Relaxed surfaces of Bi3S4Se4Sb (Cm)

Miller indices refer to the conventional cell with roughly a = 16.3 Å, b = 4.0 Å, c = 9.2 Å, beta = 90.1°. A slab's termination, or an adsorbate's site, needn't be the most stable one. Unless it was free, the lattice is the bulk crystal's, which may come from another functional.

A (001) slab (6 Bi, 8 S, 2 Sb and 8 Se atoms), relaxed in r2SCAN+rVV10 with the first 12 atoms held:
24
Lattice="4.0627 0 0 -2.0313 8.1768 0 0 0 31.4436" pbc="T T F"
S 2.031 1.889 11.87
Bi 0 3.779 12.383
Se 2.031 7.41 12.74
Se 2.031 5.324 13.848
Bi 2.031 0.825 14.211
S 0 2.676 14.743
S 0 6.24 16.701
Sb 2.031 4.456 17.202
Se 0 0.762 17.556
Se 0 2.898 18.568
Bi 0 7.376 19.025
S 2.031 5.444 19.485
S 0.016 6.247 7.169
Sb 2.04 4.512 7.785
Se 0.026 0.886 7.95
Se 0.004 2.941 9.125
Bi 0.022 7.523 9.407
S 2.049 5.565 9.994
S 2.027 2.023 21.314
Bi -0.003 3.895 21.991
Se 2.02 7.432 22.112
Se 2.033 5.471 23.451
Bi 2.025 0.876 23.563
S -0.005 2.648 24.269

A (010) slab (18 Bi, 24 S, 6 Sb and 24 Se atoms), relaxed in r2SCAN+rVV10 with the first 24 atoms held:
72
Lattice="9.471 0 0 0.0753 16.3534 0 0 0 24.6167" pbc="T T F"
Se 6.503 0.78 11.293
S 3.786 2.716 11.293
Se 7.621 2.862 11.293
Sb 1.507 3.714 11.293
S 5.658 6.306 11.293
Bi 8.004 7.359 11.293
Bi 3.354 8.962 11.293
S 1.036 10.109 11.293
Bi 6.2 12.59 11.293
Se 2.918 13.443 11.293
S 8.565 13.682 11.293
Se 1.916 15.583 11.293
Bi 3.317 0.785 13.324
S 0.998 1.933 13.324
Bi 6.163 4.413 13.324
Se 2.881 5.266 13.324
S 8.527 5.505 13.324
Se 1.879 7.406 13.324
Se 6.541 8.957 13.324
S 3.823 10.892 13.324
Se 7.658 11.038 13.324
Sb 1.545 11.891 13.324
S 5.696 14.482 13.324
Bi 8.042 15.536 13.324
Se 7.529 2.741 7.021
Se 2.87 13.559 7.031
S 5.643 6.198 7.105
S 1.022 10.245 7.123
S 3.842 2.721 7.232
S 8.645 13.726 7.208
Se 6.449 0.676 7.299
Bi 7.877 7.213 7.33
Se 1.905 15.678 7.279
Bi 3.213 9.113 7.365
Bi 6.384 12.679 7.436
Sb 1.669 3.703 7.548
Bi 6.178 4.181 8.924
Sb 1.573 12.142 8.87
Bi 3.473 0.723 9.015
Bi 8.175 15.619 9.046
S 8.54 5.483 9.112
Se 1.844 7.456 9.14
Se 6.55 8.934 9.056
S 3.837 10.93 9.091
S 1.051 1.968 9.183
Se 7.706 10.994 9.209
S 5.764 14.454 9.18
Se 2.937 5.359 9.253
Se 7.668 2.817 15.408
S 5.727 6.278 15.437
S 1.088 10.144 15.433
Se 2.975 13.536 15.364
S 3.8 2.754 15.526
S 8.578 13.659 15.505
Se 1.882 15.633 15.477
Se 6.512 0.757 15.561
Bi 8.138 7.443 15.571
Bi 3.51 8.9 15.602
Sb 1.536 3.965 15.747
Bi 6.216 12.357 15.693
Sb 1.706 11.88 17.069
Bi 6.346 4.502 17.18
Bi 3.175 0.937 17.251
Se 1.867 7.501 17.337
Se 6.487 8.852 17.318
Bi 7.914 15.39 17.287
S 8.607 5.549 17.408
S 3.88 10.898 17.385
S 0.984 2.068 17.493
S 5.681 14.375 17.511
Se 2.832 5.382 17.586
Se 7.567 10.918 17.595

A (001) slab (6 Bi, 8 S, 2 Sb and 8 Se atoms), relaxed in r2SCAN+rVV10 with the first 12 atoms held:
24
Lattice="4.0627 0 0 -2.0313 8.1768 0 0 0 31.5457" pbc="T T F"
S 0 6.24 12.061
Sb 2.031 4.456 12.562
Se 0 0.762 12.916
Se 0 2.898 13.928
Bi 0 7.376 14.385
S 2.031 5.444 14.845
S 2.031 1.845 16.701
Bi 0 3.736 17.214
Se 2.031 7.367 17.571
Se 2.031 5.28 18.679
Bi 2.031 0.781 19.041
S 0 2.632 19.574
S 2.02 1.925 7.098
Bi -0.01 3.736 7.832
Se 2.015 7.26 7.864
Se 2.026 5.325 9.239
Bi 2.018 0.651 9.312
S -0.012 2.518 10.056
S 0.002 5.86 21.515
Sb 2.029 4.098 22.247
Se 0.005 0.562 22.254
Se -0.003 2.518 23.609
Bi 0.002 7.112 23.691
S 2.03 5.289 24.414

A (310) slab (12 Bi, 16 S, 4 Sb and 16 Se atoms), relaxed in r2SCAN+rVV10 with the first 20 atoms held:
48
Lattice="9.471 0 0 0.0377 10.1978 0 0 0 26.5632" pbc="T T F"
Sb 1.507 2.978 11.065
Bi 3.354 9.613 11.187
Se 7.621 2.294 11.574
S 8.527 5.628 11.623
S 3.786 2.177 11.662
Se 2.881 5.436 11.766
Bi 8.004 8.328 12.144
Bi 6.163 4.752 12.276
Se 6.503 0.626 12.818
S 5.658 7.484 12.774
Se 1.879 9.58 13.745
S 0.998 2.764 13.758
Sb 1.507 5.406 14.322
Bi 3.317 1.843 14.444
Se 7.621 4.722 14.832
S 3.786 4.605 14.919
S 8.527 8.056 14.881
Se 2.881 7.864 15.024
Bi 7.966 0.558 15.402
Bi 6.163 7.18 15.534
S 0.842 8.134 7.446
Se 1.589 4.808 7.472
Sb 1.204 0.338 8.098
Bi 3.042 7.044 8.098
S 8.34 3.234 8.243
Se 7.552 10.104 8.239
S 3.636 9.983 8.523
Se 2.758 3.081 8.56
Bi 8.033 5.716 8.979
Bi 6.222 2.199 9.164
S 5.619 5.089 9.603
Se 6.54 8.481 9.62
S 0.884 0.285 10.629
Se 1.834 7.154 10.571
S 5.573 9.947 15.939
Se 6.481 3.069 16.053
Se 1.83 1.764 16.95
S 0.951 5.134 16.875
Sb 1.568 7.989 17.357
Bi 3.344 4.472 17.582
S 8.322 0.263 18.056
Se 7.472 7.12 18.132
Se 2.722 0.039 18.286
S 3.591 7.019 18.293
Bi 7.636 3.122 18.562
Bi 5.907 9.769 18.553
Se 6.222 5.409 19.175
S 5.468 2.109 19.313

A (311) slab (12 Bi, 16 S, 4 Sb and 16 Se atoms), relaxed in r2SCAN+rVV10 with the first 15 atoms held:
48
Lattice="10.1979 0 0 2.3928 10.024 0 0 0 27.6736" pbc="T T F"
Bi 3 4.888 11.711
Se 7.179 4.266 12.11
S 10.434 5.167 12.309
S 9.858 1.847 13.386
Se 10.303 8.822 13.473
Se 3.039 2.661 13.651
Bi 7.851 7.206 13.66
S 6.966 9.652 13.81
S 5.121 6.558 13.963
Sb 7.214 2.136 14.081
Bi 4.268 8.978 14.129
Se 1.778 7.367 14.288
Bi 10.77 3.82 14.789
Se 4.751 3.199 15.188
S 8.007 4.1 15.387
S 4.379 3.374 7.337
Se 7.966 3.797 7.698
Sb 2.075 3.97 8.133
Bi 5.752 5.093 8.541
Se 9.43 5.143 8.976
S 2.762 6.026 9.205
Se 2.538 9.875 10.311
S 2.109 2.785 10.369
S 6.923 0.609 10.583
Bi 10.479 8.391 10.737
Se 5.404 3.507 10.777
Sb 9.572 3.258 10.949
S 7.532 7.514 10.987
Bi 6.84 9.937 11.155
Se 4.072 8.375 11.298
S 7.507 0.803 16.353
Se 7.867 7.881 16.645
Se 0.654 1.661 16.781
Bi 5.517 6.251 16.926
Sb 4.583 1.299 17.042
S 2.668 5.54 17.04
S 4.541 8.626 16.973
Se 9.525 6.335 17.315
Bi 1.939 8.035 17.284
Bi 8.157 2.86 17.757
Se 2.385 2.155 18.308
S 5.601 2.911 18.531
Bi 2.829 5.102 19.609
Se 5.595 6.709 19.713
S 2.081 7.563 19.918
S 10.537 4.335 20.146
Bi 9.428 6.563 20.058
Se 7.159 5.052 20.345
